Relaxed point defects in CdZn4Te5 (P3m1)

Each is one defect in a periodic cell, named by the atoms that it adds and removes. Nearby atoms may have rearranged, and its site needn't be the most stable one. Unless it was free, the lattice is the bulk crystal's, which may come from another functional.

Li in place of one Zn atom (Cd18LiTe90Zn71, charge -1), relaxed in r2SCAN+rVV10:
180
Lattice="13.02 0 0 6.51 11.2757 0 0 0 35.9829" pbc="T T T"
Cd 0.004 0.004 0.03
Cd 4.337 0.007 0.016
Cd 8.684 0.01 0.019
Cd 2.211 3.789 0.015
Cd 6.523 3.757 0.009
Cd 10.847 3.772 0.034
Cd 8.693 7.523 0.001
Cd 13.028 7.52 0.021
Cd 17.372 7.542 0.007
Te 6.485 3.728 2.801
Te 10.804 3.723 2.796
Te 2.186 3.756 2.779
Te 8.653 7.486 2.795
Te 12.989 7.475 2.815
Te 17.334 7.503 2.799
Te 10.799 11.248 2.812
Te 15.154 11.247 2.813
Te 19.485 11.253 2.793
Zn 4.297 2.498 3.632
Zn 8.662 2.498 3.632
Li 13.026 2.51 3.65
Zn 6.475 6.231 3.641
Zn 10.792 6.19 3.629
Zn 15.187 6.214 3.632
Zn 8.584 9.986 3.615
Zn 12.969 9.984 3.643
Zn 17.356 10.003 3.631
Te 4.324 2.505 6.282
Te 8.692 2.509 6.284
Te 13.027 2.511 6.309
Te 10.845 6.244 6.28
Te 6.507 6.252 6.285
Te 15.195 6.251 6.282
Te 8.651 10.018 6.271
Te 13.009 10.018 6.285
Te 17.369 10.032 6.282
Cd 8.685 0.004 7.435
Cd 6.513 3.739 7.442
Cd 8.689 7.52 7.437
Cd 13.023 7.504 7.431
Cd 17.362 7.531 7.439
Cd 10.827 11.273 7.427
Cd 13.024 0.043 7.465
Cd 10.887 3.742 7.47
Cd 15.17 3.75 7.47
Te 10.827 11.262 10.247
Te 6.493 3.74 10.258
Te 10.827 3.744 10.276
Te 15.176 3.745 10.276
Te 8.663 7.503 10.255
Te 13.003 7.498 10.251
Te 17.342 7.503 10.257
Te 15.173 11.26 10.254
Te 19.511 11.257 10.272
Zn 4.32 2.485 11.119
Zn 8.656 2.485 11.123
Zn 12.998 2.488 11.113
Zn 6.489 6.246 11.109
Zn 10.828 6.248 11.117
Zn 15.17 6.247 11.121
Zn 8.659 10.004 11.118
Zn 12.995 10.005 11.1
Zn 17.338 10.003 11.12
Te 4.351 2.51 13.77
Te 8.688 2.509 13.772
Te 13.03 2.513 13.769
Te 6.519 6.27 13.762
Te 10.86 6.275 13.768
Te 15.2 6.275 13.77
Te 8.691 10.028 13.769
Te 13.027 10.03 13.755
Te 17.366 10.03 13.771
Zn 0.014 0.011 14.631
Zn 4.354 0.007 14.634
Zn 8.688 0.005 14.633
Zn 2.184 3.769 14.631
Zn 6.523 3.768 14.632
Zn 10.865 3.769 14.63
Zn 4.356 7.527 14.633
Zn 8.692 7.525 14.633
Zn 13.033 7.53 14.632
Te 6.502 3.752 17.278
Te 10.842 3.751 17.277
Te 15.183 3.751 17.278
Te 4.334 7.509 17.278
Te 8.672 7.509 17.278
Te 13.012 7.51 17.278
Te 10.843 11.267 17.279
Te 15.182 11.267 17.278
Te 19.522 11.268 17.277
Zn 4.328 2.494 18.147
Zn 8.668 2.494 18.146
Zn 13.008 2.494 18.146
Zn 6.498 6.252 18.149
Zn 10.838 6.252 18.147
Zn 15.178 6.252 18.147
Zn 8.668 10.011 18.147
Zn 13.008 10.011 18.149
Zn 17.348 10.011 18.147
Te 4.34 2.505 20.788
Te 8.68 2.505 20.788
Te 13.02 2.505 20.788
Te 6.51 6.264 20.79
Te 10.85 6.264 20.788
Te 15.19 6.264 20.788
Te 8.68 10.023 20.788
Te 13.02 10.022 20.789
Te 17.36 10.023 20.788
Zn 0.004 0.003 21.662
Zn 4.344 0.003 21.662
Zn 8.684 0.003 21.662
Zn 2.174 3.761 21.662
Zn 6.514 3.761 21.662
Zn 10.854 3.761 21.662
Zn 4.344 7.52 21.662
Zn 8.684 7.52 21.662
Zn 13.024 7.52 21.662
Te 6.498 3.746 24.298
Te 10.839 3.747 24.298
Te 15.179 3.747 24.297
Te 8.669 7.506 24.298
Te 13.008 7.505 24.298
Te 17.348 7.506 24.298
Te 10.838 11.264 24.298
Te 15.179 11.264 24.297
Te 19.519 11.264 24.298
Zn 4.324 2.49 25.174
Zn 8.664 2.49 25.173
Zn 13.004 2.49 25.174
Zn 6.494 6.249 25.171
Zn 10.834 6.248 25.174
Zn 15.174 6.248 25.173
Zn 8.664 10.007 25.174
Zn 13.004 10.007 25.171
Zn 17.344 10.008 25.174
Te 4.34 2.505 27.805
Te 8.681 2.504 27.804
Te 13.02 2.505 27.804
Te 6.51 6.264 27.801
Te 10.85 6.263 27.805
Te 15.19 6.263 27.805
Te 8.679 10.022 27.806
Te 13.019 10.022 27.801
Te 17.36 10.023 27.805
Zn 0.004 0.004 28.692
Zn 4.344 0.002 28.688
Zn 8.682 0.002 28.688
Zn 2.173 3.761 28.691
Zn 6.515 3.762 28.685
Zn 10.855 3.76 28.691
Zn 4.345 7.52 28.687
Zn 8.683 7.519 28.688
Zn 13.024 7.52 28.687
Te 6.491 3.747 31.312
Te 10.835 3.742 31.319
Te 15.167 3.745 31.319
Te 8.66 7.504 31.316
Te 12.999 7.506 31.315
Te 17.343 7.506 31.314
Te 10.83 11.261 31.315
Te 15.167 11.262 31.316
Te 19.51 11.269 31.32
Zn 4.317 2.489 32.185
Zn 8.655 2.489 32.189
Zn 12.997 2.491 32.226
Zn 6.485 6.247 32.192
Zn 10.826 6.246 32.189
Zn 15.167 6.25 32.187
Zn 8.654 10.007 32.192
Zn 12.995 10.006 32.198
Zn 17.335 10.008 32.188
Te 4.35 2.501 34.796
Te 8.689 2.506 34.801
Te 13.033 2.52 34.836
Te 6.509 6.264 34.808
Te 10.858 6.263 34.802
Te 15.197 6.284 34.799
Te 8.674 10.028 34.803
Te 13.017 10.024 34.817
Te 17.36 10.041 34.799

Li in place of one Zn atom (Cd18LiTe90Zn71, charge +1), relaxed in r2SCAN+rVV10:
180
Lattice="13.02 0 0 6.51 11.2757 0 0 0 35.9829" pbc="T T T"
Cd 4.331 0.011 0.025
Cd 8.681 0.018 0.021
Cd 13.019 0.016 0.049
Cd 2.209 3.795 0.019
Cd 6.521 3.765 0.016
Cd 10.847 3.783 0.036
Cd 8.688 7.53 0.003
Cd 13.025 7.528 0.02
Cd 17.37 7.547 0.016
Te 6.462 3.715 2.8
Te 10.766 3.726 2.79
Te 2.18 3.762 2.777
Te 8.62 7.477 2.79
Te 12.967 7.466 2.807
Te 17.314 7.502 2.8
Te 10.772 11.236 2.811
Te 15.122 11.237 2.809
Te 19.451 11.255 2.807
Zn 4.271 2.478 3.639
Zn 8.637 2.484 3.639
Li 12.994 2.531 3.649
Zn 6.444 6.213 3.647
Zn 10.764 6.186 3.628
Zn 15.161 6.214 3.638
Zn 8.538 9.969 3.615
Zn 12.934 9.969 3.649
Zn 17.322 9.999 3.643
Te 4.328 2.502 6.276
Te 8.695 2.513 6.276
Te 13.037 2.505 6.291
Te 6.499 6.247 6.28
Te 10.839 6.243 6.269
Te 15.196 6.256 6.276
Te 8.648 10.004 6.262
Te 13.006 10.018 6.282
Te 17.362 10.031 6.281
Cd 8.686 0.014 7.471
Cd 13.039 0.044 7.494
Cd 6.524 3.747 7.472
Cd 10.911 3.748 7.497
Cd 15.184 3.758 7.5
Cd 4.351 7.535 7.472
Cd 8.694 7.517 7.468
Cd 13.026 7.51 7.462
Cd 10.826 11.272 7.459
Te 10.822 11.255 10.249
Te 6.489 3.736 10.257
Te 10.823 3.743 10.279
Te 15.176 3.745 10.281
Te 8.659 7.497 10.257
Te 13 7.495 10.252
Te 17.339 7.501 10.257
Te 19.507 11.249 10.276
Te 15.166 11.257 10.258
Zn 4.315 2.478 11.14
Zn 8.651 2.481 11.144
Zn 12.993 2.481 11.133
Zn 6.483 6.239 11.134
Zn 10.822 6.242 11.141
Zn 15.165 6.245 11.144
Zn 8.651 9.996 11.141
Zn 12.987 9.997 11.128
Zn 17.33 9.999 11.143
Te 4.351 2.51 13.769
Te 8.686 2.511 13.773
Te 13.029 2.514 13.766
Te 6.518 6.272 13.764
Te 10.857 6.274 13.77
Te 15.198 6.275 13.772
Te 8.689 10.027 13.77
Te 13.025 10.03 13.759
Te 17.365 10.03 13.771
Zn 0.014 0.013 14.642
Zn 4.353 0.009 14.646
Zn 8.689 0.009 14.645
Zn 2.184 3.769 14.642
Zn 6.523 3.77 14.645
Zn 10.865 3.77 14.642
Zn 4.354 7.529 14.646
Zn 8.693 7.527 14.646
Zn 13.032 7.53 14.644
Te 10.841 3.75 17.277
Te 15.18 3.749 17.277
Te 6.501 3.75 17.28
Te 8.671 7.508 17.28
Te 13.01 7.509 17.279
Te 17.351 7.508 17.28
Te 10.841 11.266 17.28
Te 15.179 11.266 17.28
Te 19.521 11.267 17.277
Zn 4.326 2.492 18.149
Zn 8.667 2.493 18.149
Zn 13.006 2.492 18.149
Zn 10.836 6.25 18.15
Zn 15.176 6.25 18.149
Zn 8.665 10.009 18.15
Zn 17.347 10.01 18.149
Zn 6.496 6.251 18.151
Zn 13.006 10.009 18.151
Te 4.341 2.506 20.789
Te 8.682 2.506 20.789
Te 13.022 2.506 20.789
Te 6.512 6.265 20.791
Te 10.851 6.264 20.789
Te 15.191 6.265 20.789
Te 8.681 10.023 20.789
Te 13.021 10.023 20.791
Te 17.362 10.024 20.789
Zn 0.006 0.004 21.655
Zn 4.346 0.004 21.656
Zn 8.686 0.004 21.655
Zn 2.176 3.763 21.655
Zn 6.516 3.762 21.656
Zn 10.856 3.762 21.656
Zn 4.346 7.521 21.655
Zn 8.686 7.521 21.656
Zn 13.026 7.521 21.656
Te 6.494 3.745 24.299
Te 10.835 3.746 24.299
Te 15.175 3.746 24.298
Te 8.665 7.504 24.298
Te 13.004 7.504 24.299
Te 17.344 7.504 24.298
Te 10.834 11.263 24.299
Te 15.174 11.263 24.298
Te 19.514 11.263 24.298
Zn 4.319 2.489 25.158
Zn 8.66 2.489 25.158
Zn 13 2.489 25.158
Zn 6.49 6.248 25.157
Zn 10.83 6.247 25.158
Zn 15.17 6.248 25.158
Zn 8.659 10.006 25.158
Zn 13 10.006 25.157
Zn 17.34 10.007 25.158
Te 4.341 2.507 27.805
Te 8.682 2.507 27.805
Te 13.022 2.508 27.805
Te 6.511 6.266 27.804
Te 10.85 6.266 27.805
Te 15.191 6.266 27.805
Te 8.68 10.025 27.805
Te 13.02 10.026 27.803
Te 17.361 10.026 27.805
Zn 0.006 0.007 28.671
Zn 4.345 0.005 28.669
Zn 8.685 0.005 28.669
Zn 2.176 3.765 28.67
Zn 6.516 3.764 28.665
Zn 10.857 3.764 28.67
Zn 4.346 7.525 28.667
Zn 8.685 7.524 28.67
Zn 13.026 7.524 28.666
Te 6.483 3.742 31.312
Te 10.825 3.741 31.317
Te 15.163 3.744 31.318
Te 8.65 7.5 31.318
Te 12.992 7.502 31.312
Te 17.335 7.503 31.314
Te 10.822 11.256 31.316
Te 15.159 11.258 31.317
Te 19.502 11.264 31.318
Zn 4.309 2.483 32.162
Zn 8.647 2.484 32.164
Zn 12.99 2.487 32.187
Zn 6.476 6.241 32.17
Zn 10.818 6.244 32.165
Zn 15.158 6.249 32.165
Zn 8.645 10.003 32.172
Zn 12.986 10.001 32.175
Zn 17.327 10.005 32.168
Te 4.345 2.502 34.792
Te 8.681 2.511 34.794
Te 13.027 2.525 34.817
Te 6.5 6.264 34.806
Te 10.849 6.272 34.794
Te 15.192 6.289 34.795
Te 8.661 10.034 34.803
Te 13.007 10.03 34.813
Te 17.352 10.044 34.798

Li in place of one Zn atom (Cd18LiTe90Zn71, atomic moments summing to 0.7 μB), relaxed in r2SCAN+rVV10:
180
Lattice="13.02 0 0 6.51 11.2757 0 0 0 35.9829" pbc="T T T"
Cd 0.007 0.002 0.017
Cd 4.341 0.004 0.014
Cd 8.682 0.01 0.018
Cd 2.215 3.792 0.009
Cd 6.524 3.757 0.006
Cd 10.847 3.775 0.02
Cd 8.694 7.524 -0.002
Cd 13.027 7.522 0.019
Cd 17.373 7.544 0.005
Te 6.478 3.725 2.8
Te 10.788 3.72 2.787
Te 2.184 3.752 2.776
Te 8.648 7.485 2.793
Te 12.981 7.47 2.814
Te 17.325 7.497 2.8
Te 10.793 11.242 2.811
Te 15.147 11.241 2.812
Te 19.478 11.239 2.786
Zn 4.291 2.488 3.639
Zn 8.651 2.489 3.64
Li 13.011 2.499 3.638
Zn 6.469 6.229 3.644
Zn 10.781 6.184 3.633
Zn 15.175 6.208 3.64
Zn 8.578 9.98 3.624
Zn 17.345 9.996 3.637
Zn 12.961 9.977 3.65
Te 4.328 2.505 6.286
Te 8.693 2.51 6.287
Te 13.028 2.51 6.298
Te 10.842 6.244 6.282
Te 6.502 6.25 6.284
Te 15.196 6.253 6.286
Te 8.651 10.011 6.276
Te 13.014 10.018 6.287
Te 17.368 10.031 6.285
Cd 4.325 0 7.443
Cd 13.026 7.508 7.445
Cd 8.689 0.009 7.452
Cd 13.03 0.043 7.484
Cd 6.519 3.745 7.461
Cd 10.895 3.749 7.489
Cd 15.178 3.755 7.488
Cd 8.686 7.514 7.457
Cd 17.369 7.535 7.458
Te 6.491 3.739 10.267
Te 10.826 3.745 10.285
Te 15.176 3.746 10.285
Te 8.661 7.501 10.263
Te 13.002 7.497 10.255
Te 17.341 7.502 10.265
Te 10.828 11.26 10.253
Te 15.171 11.259 10.261
Te 19.51 11.254 10.28
Zn 4.319 2.482 11.132
Zn 8.655 2.483 11.137
Zn 12.998 2.486 11.125
Zn 6.487 6.244 11.122
Zn 10.827 6.249 11.131
Zn 15.167 6.249 11.135
Zn 8.659 10.002 11.129
Zn 12.994 10.001 11.114
Zn 17.334 10.001 11.133
Te 4.351 2.509 13.771
Te 8.687 2.508 13.775
Te 13.031 2.513 13.771
Te 6.517 6.268 13.764
Te 10.858 6.274 13.771
Te 15.2 6.274 13.773
Te 8.691 10.026 13.77
Te 13.025 10.027 13.757
Te 17.365 10.028 13.772
Zn 0.013 0.009 14.632
Zn 4.354 0.006 14.637
Zn 8.686 0.004 14.637
Zn 2.184 3.768 14.633
Zn 6.523 3.767 14.638
Zn 10.864 3.768 14.634
Zn 4.356 7.526 14.638
Zn 8.69 7.523 14.637
Zn 13.033 7.528 14.636
Te 10.84 3.75 17.274
Te 15.18 3.749 17.272
Te 6.501 3.751 17.276
Te 8.671 7.508 17.276
Te 13.012 7.51 17.275
Te 17.352 7.508 17.276
Te 10.842 11.267 17.276
Te 15.18 11.265 17.276
Te 19.52 11.267 17.272
Zn 4.326 2.494 18.143
Zn 8.666 2.493 18.143
Zn 13.006 2.493 18.143
Zn 6.497 6.252 18.146
Zn 10.837 6.251 18.143
Zn 15.177 6.25 18.142
Zn 8.665 10.011 18.143
Zn 13.006 10.01 18.146
Zn 17.347 10.01 18.143
Te 4.34 2.505 20.782
Te 8.681 2.505 20.782
Te 13.021 2.505 20.782
Te 6.511 6.264 20.784
Te 10.851 6.264 20.782
Te 15.191 6.264 20.782
Te 8.68 10.023 20.782
Te 13.021 10.022 20.785
Te 17.361 10.023 20.782
Zn 0.004 0.003 21.654
Zn 4.344 0.002 21.655
Zn 8.684 0.002 21.654
Zn 2.174 3.761 21.654
Zn 6.514 3.76 21.654
Zn 10.854 3.761 21.654
Zn 4.344 7.52 21.654
Zn 8.684 7.52 21.654
Zn 13.024 7.519 21.654
Te 6.497 3.747 24.291
Te 10.836 3.747 24.292
Te 15.176 3.747 24.291
Te 8.667 7.505 24.291
Te 13.006 7.505 24.292
Te 17.346 7.506 24.291
Te 10.836 11.264 24.292
Te 15.176 11.264 24.291
Te 19.516 11.264 24.292
Zn 4.322 2.491 25.162
Zn 8.662 2.49 25.162
Zn 13.002 2.49 25.163
Zn 6.492 6.249 25.16
Zn 10.832 6.249 25.163
Zn 15.172 6.249 25.162
Zn 8.661 10.007 25.163
Zn 13.002 10.007 25.16
Zn 17.342 10.008 25.162
Te 4.339 2.505 27.798
Te 8.681 2.505 27.798
Te 13.021 2.506 27.799
Te 6.51 6.264 27.796
Te 10.849 6.264 27.799
Te 15.19 6.264 27.798
Te 8.679 10.023 27.799
Te 13.019 10.022 27.795
Te 17.36 10.024 27.798
Zn 0.003 0.004 28.677
Zn 4.344 0.002 28.671
Zn 8.682 0.002 28.671
Zn 2.174 3.762 28.677
Zn 6.514 3.761 28.669
Zn 10.855 3.761 28.676
Zn 4.344 7.521 28.669
Zn 8.682 7.52 28.674
Zn 13.024 7.521 28.671
Te 6.489 3.745 31.305
Te 10.831 3.741 31.311
Te 15.166 3.743 31.313
Te 8.656 7.502 31.309
Te 12.997 7.504 31.306
Te 17.34 7.502 31.304
Te 10.827 11.259 31.306
Te 15.165 11.26 31.306
Te 19.506 11.267 31.313
Zn 4.316 2.487 32.166
Zn 8.654 2.487 32.168
Zn 12.995 2.49 32.201
Zn 6.483 6.246 32.174
Zn 10.824 6.245 32.169
Zn 15.165 6.249 32.168
Zn 8.651 10.006 32.17
Zn 12.993 10.005 32.175
Zn 17.333 10.005 32.167
Te 4.349 2.499 34.789
Te 8.684 2.503 34.792
Te 13.033 2.52 34.824
Te 6.508 6.263 34.803
Te 10.856 6.265 34.792
Te 15.194 6.284 34.791
Te 8.677 10.026 34.793
Te 13.017 10.023 34.804
Te 17.354 10.038 34.79

Cu in place of one Zn atom (Cd8CuTe40Zn31, atomic moments summing to 0.7 μB), relaxed in r2SCAN+rVV10:
80
Lattice="8.68 0 0 4.34 7.5171 0 0 0 35.9829" pbc="T T T"
Cd 4.372 0.048 0
Te 6.483 3.735 2.795
Te 10.824 3.736 2.793
Te 8.653 7.493 2.798
Te 12.993 7.494 2.794
Zn 4.3 2.469 3.664
Zn 8.641 2.468 3.661
Zn 6.469 6.226 3.664
Zn 10.811 6.227 3.664
Te 4.37 2.543 6.288
Te 8.71 2.543 6.286
Te 6.537 6.302 6.288
Te 10.878 6.301 6.288
Cd 0.042 0.054 7.473
Cd 4.382 0.054 7.473
Cd 2.215 3.812 7.473
Cd 6.556 3.812 7.472
Te 2.165 3.733 10.269
Te 6.505 3.733 10.268
Te 4.335 7.492 10.269
Te 8.675 7.492 10.268
Zn 4.325 2.467 11.145
Zn 8.665 2.467 11.146
Zn 6.495 6.225 11.146
Zn 10.835 6.225 11.146
Te 4.364 2.525 13.779
Te 8.705 2.524 13.78
Te 6.534 6.283 13.78
Te 10.874 6.283 13.78
Zn 0.035 0.03 14.66
Zn 4.375 0.03 14.659
Zn 2.205 3.788 14.66
Zn 6.545 3.787 14.66
Te 2.16 3.734 17.292
Te 6.499 3.733 17.291
Te 4.33 7.493 17.291
Te 8.671 7.492 17.291
Zn 4.319 2.467 18.171
Zn 8.658 2.467 18.173
Zn 6.489 6.225 18.169
Zn 10.831 6.225 18.171
Te 4.347 2.508 20.803
Te 8.683 2.499 20.797
Te 6.514 6.265 20.799
Te 10.856 6.264 20.802
Zn 0.016 0.002 21.704
Zn 4.353 0.01 21.676
Zn 2.18 3.766 21.679
Zn 6.53 3.776 21.694
Te 8.667 0.025 24.316
Te 6.544 3.687 24.309
Te 10.796 3.7 24.305
Te 8.647 7.461 24.303
Zn 6.413 6.17 25.146
Zn 4.301 2.443 25.163
Cu 8.646 2.455 25.18
Zn 10.828 6.206 25.162
Te 8.691 2.5 27.744
Te 4.351 2.51 27.796
Te 6.513 6.256 27.79
Te 10.859 6.264 27.8
Zn 0.034 0.041 28.667
Zn 4.352 0.012 28.651
Zn 2.173 3.763 28.669
Zn 6.572 3.765 28.668
Te 6.482 3.732 31.305
Te 10.822 3.732 31.306
Te 8.652 7.488 31.294
Te 12.992 7.491 31.305
Zn 4.299 2.46 32.165
Zn 8.637 2.464 32.171
Zn 6.468 6.224 32.167
Zn 10.806 6.225 32.166
Te 4.359 2.535 34.79
Te 8.701 2.54 34.796
Te 6.527 6.296 34.793
Te 10.865 6.301 34.792
Cd 0.034 0.049 35.978
Cd 2.21 3.811 35.977
Cd 6.545 3.806 35.979

Cu in place of one Zn atom (Cd18CuTe90Zn71, charge -1), relaxed in r2SCAN+rVV10:
180
Lattice="13.02 0 0 6.51 11.2757 0 0 0 35.9829" pbc="T T T"
Cd 4.351 0.04 0.023
Cd 8.693 0.036 0.024
Cd 6.525 3.788 0.016
Cd 13.035 7.548 0.021
Cd 8.7 7.562 0.018
Cd 17.37 7.557 0.016
Cd 13.028 0.036 0.056
Cd 10.859 3.795 0.055
Cd 15.208 3.797 0.056
Te 12.991 0.061 2.83
Te 6.486 3.748 2.809
Te 10.879 3.714 2.829
Te 15.112 3.721 2.828
Te 8.663 7.515 2.812
Te 12.995 7.498 2.817
Te 17.332 7.514 2.809
Te 10.813 11.274 2.817
Te 15.167 11.271 2.818
Zn 4.276 2.524 3.635
Zn 8.686 2.522 3.635
Cu 12.991 2.496 3.642
Zn 10.812 6.201 3.637
Zn 15.17 6.208 3.636
Zn 6.484 6.254 3.643
Zn 8.601 10.03 3.638
Zn 12.983 10.007 3.647
Zn 17.372 10.03 3.635
Te 13.031 2.536 6.22
Te 4.339 2.539 6.287
Te 8.696 2.534 6.287
Te 6.521 6.284 6.287
Te 10.857 6.271 6.289
Te 15.206 6.272 6.288
Te 13.026 10.043 6.287
Te 17.384 10.048 6.287
Te 8.672 10.051 6.29
Cd 4.345 0.033 7.435
Cd 8.702 0.028 7.435
Cd 6.526 3.778 7.448
Cd 8.701 7.549 7.447
Cd 13.036 7.533 7.435
Cd 17.373 7.549 7.449
Cd 13.032 0.088 7.454
Cd 10.907 3.758 7.455
Cd 15.159 3.76 7.457
Te 2.172 3.738 10.269
Te 6.512 3.739 10.261
Te 10.852 3.738 10.268
Te 4.341 7.498 10.262
Te 8.682 7.498 10.261
Te 13.023 7.496 10.256
Te 6.511 11.258 10.266
Te 10.852 11.257 10.254
Te 15.192 11.256 10.255
Zn 4.341 2.48 11.118
Zn 8.68 2.479 11.118
Zn 13.02 2.481 11.127
Zn 6.51 6.24 11.116
Zn 10.851 6.239 11.118
Zn 15.19 6.239 11.119
Zn 8.68 10 11.117
Zn 13.02 9.997 11.113
Zn 17.36 9.999 11.118
Te 4.363 2.518 13.771
Te 8.7 2.518 13.771
Te 13.041 2.519 13.78
Te 6.531 6.277 13.769
Te 10.871 6.279 13.771
Te 15.211 6.279 13.772
Te 8.702 10.036 13.771
Te 13.041 10.036 13.766
Te 17.379 10.036 13.771
Zn 0.024 0.015 14.64
Zn 4.365 0.016 14.64
Zn 8.703 0.016 14.64
Zn 2.196 3.775 14.64
Zn 6.535 3.775 14.64
Zn 10.873 3.775 14.64
Zn 4.365 7.534 14.64
Zn 8.705 7.534 14.639
Zn 13.044 7.534 14.64
Te 2.171 3.751 17.287
Te 6.511 3.751 17.286
Te 10.85 3.751 17.287
Te 4.341 7.509 17.286
Te 8.68 7.509 17.286
Te 13.021 7.509 17.287
Te 6.511 11.267 17.287
Te 10.851 11.268 17.286
Te 15.19 11.268 17.287
Zn 4.338 2.493 18.16
Zn 8.677 2.493 18.16
Zn 13.018 2.493 18.159
Zn 6.508 6.252 18.16
Zn 10.848 6.252 18.159
Zn 15.188 6.251 18.159
Zn 8.678 10.01 18.159
Zn 13.018 10.01 18.16
Zn 17.358 10.01 18.159
Te 4.339 2.504 20.801
Te 8.679 2.504 20.801
Te 13.019 2.504 20.801
Te 6.509 6.262 20.801
Te 10.849 6.262 20.801
Te 15.189 6.262 20.801
Te 8.679 10.021 20.801
Te 13.019 10.021 20.801
Te 17.359 10.021 20.801
Zn 0 0 21.676
Zn 4.34 0 21.676
Zn 8.68 0 21.676
Zn 2.17 3.759 21.676
Zn 6.51 3.759 21.676
Zn 10.85 3.759 21.676
Zn 4.34 7.517 21.676
Zn 8.68 7.517 21.676
Zn 13.02 7.517 21.676
Te 2.167 3.74 24.312
Te 6.507 3.74 24.312
Te 10.847 3.74 24.312
Te 4.337 7.499 24.312
Te 8.677 7.499 24.312
Te 13.017 7.498 24.312
Te 6.507 11.257 24.312
Te 10.847 11.257 24.312
Te 15.187 11.257 24.312
Zn 4.336 2.482 25.191
Zn 8.676 2.482 25.191
Zn 13.016 2.483 25.191
Zn 6.506 6.241 25.191
Zn 10.846 6.241 25.191
Zn 15.186 6.241 25.191
Zn 8.676 10 25.191
Zn 13.016 9.999 25.191
Zn 17.356 10 25.191
Te 4.335 2.502 27.822
Te 8.676 2.502 27.822
Te 13.015 2.503 27.821
Te 6.506 6.262 27.822
Te 10.845 6.261 27.822
Te 15.185 6.261 27.822
Te 8.675 10.021 27.822
Te 13.015 10.019 27.822
Te 17.355 10.021 27.822
Zn 4.338 -0.001 28.708
Zn 8.677 -0.001 28.708
Zn 13.018 0.001 28.709
Zn 6.508 3.758 28.706
Zn 10.848 3.758 28.708
Zn 15.187 3.758 28.708
Zn 8.678 7.517 28.708
Zn 13.017 7.517 28.708
Zn 17.357 7.517 28.706
Te 12.999 0.002 31.335
Te 6.49 3.755 31.333
Te 10.833 3.752 31.335
Te 15.167 3.753 31.333
Te 8.66 7.514 31.335
Te 13 7.512 31.335
Te 17.34 7.513 31.333
Te 10.829 11.272 31.335
Te 15.169 11.271 31.335
Zn 4.315 2.5 32.207
Zn 8.657 2.499 32.207
Zn 12.997 2.5 32.234
Zn 6.486 6.257 32.209
Zn 10.825 6.254 32.21
Zn 15.166 6.255 32.207
Zn 8.653 10.018 32.209
Zn 12.995 10.015 32.211
Zn 17.337 10.017 32.207
Te 4.343 2.54 34.82
Te 8.693 2.536 34.819
Te 13.028 2.538 34.839
Te 6.521 6.295 34.825
Te 10.858 6.287 34.823
Te 15.2 6.288 34.82
Te 8.679 10.063 34.821
Te 13.026 10.052 34.826
Te 17.37 10.058 34.82
